Relaxed point defects in Y2Se2S (Pnma)

Each is one defect in a periodic cell, named by the atoms that it adds and removes. Nearby atoms may have rearranged, and its site needn't be the most stable one. Unless it was free, the lattice is the bulk crystal's, which may come from another functional.

Y in place of one Se atom (S16Se31Y33, charge +5), loosely relaxed in r2SCAN+rVV10:
80
Lattice="7.5632 -7.9055 0 7.5632 7.9055 0 0 0 15.612" pbc="T T T"
Y 13.132 -0.93 0.637
Y 5.548 -4.872 0.677
Y 5.582 -0.956 0.706
Y 5.544 3.001 0.688
Se 8.484 -4.792 0.967
Se 8.469 -0.929 1.047
Se 8.456 2.972 1.059
Se 0.934 -0.975 1.159
Se 11.407 -2.869 1.639
Se 11.324 1.027 1.572
Se 3.8 0.991 1.78
Se 3.811 -2.89 1.86
Y 8.718 -6.673 2.954
Y 8.582 4.819 3.138
Y 8.595 -2.845 3.157
Y 8.475 0.993 3.223
S 6.451 -5.129 3.37
S 6.367 -0.961 3.398
S 6.377 3.059 3.403
S 13.945 -0.853 3.517
Y 11.995 1.029 4.238
S 10.182 -4.698 4.294
Y 12.204 -2.954 4.396
S 10.068 -0.924 4.384
S 10.16 3.01 4.402
Y 5.066 -3.158 4.497
Y 4.834 1.092 4.537
S 1.851 0.491 5.471
Y 14.603 -0.449 6.011
Se 7.93 4.958 6.049
Se 7.659 -3.131 6.058
Se 7.603 1.007 6.094
Se 4.811 -1.126 6.506
Se 12.53 2.619 6.616
Se 12.124 -1.019 6.744
Se 4.787 3 6.658
Y 9.525 -5.023 7.024
Y 9.22 -1.066 7.117
Y 9.489 2.803 7.106
Y 2.302 -1.214 7.492
Y 5.874 -3.063 8.479
Y 5.821 0.978 8.508
Y 5.709 4.88 8.573
Y 13.079 1.017 8.85
Se 10.4 -3.045 8.896
Se 10.298 0.89 8.987
Se 2.949 0.961 8.961
Se 10.592 4.639 8.979
Se 7.499 7.023 9.063
Se 7.538 -5.072 9.429
Se 7.483 -1.037 9.455
Se 7.524 2.985 9.461
Y 10.366 -4.97 11.127
Y 10.342 -1.05 11.125
S 5.056 -2.934 11.222
S 5.035 1.003 11.226
Y 10.327 2.905 11.232
S 5.016 5.015 11.209
Y 2.947 -1.002 11.258
S 12.486 1.01 11.386
S 8.751 5.013 12.149
S 8.757 -2.99 12.175
S 1.194 0.924 12.164
S 8.732 0.949 12.203
Y 6.594 -4.887 12.336
Y 6.557 2.985 12.323
Y 6.594 -0.961 12.355
Y 14.128 -0.965 12.424
Se 11.334 -0.943 13.91
Se 3.746 2.995 13.91
Se 3.748 -0.965 13.993
Se 11.288 3.02 13.963
Se 6.665 -6.856 14.536
Se 6.631 -2.911 14.506
Se 6.613 1.034 14.521
Se 6.652 4.972 14.519
Y 9.564 -2.89 14.821
Y 1.986 1.033 14.841
Y 9.515 1.013 14.852
Y 9.528 4.973 14.872
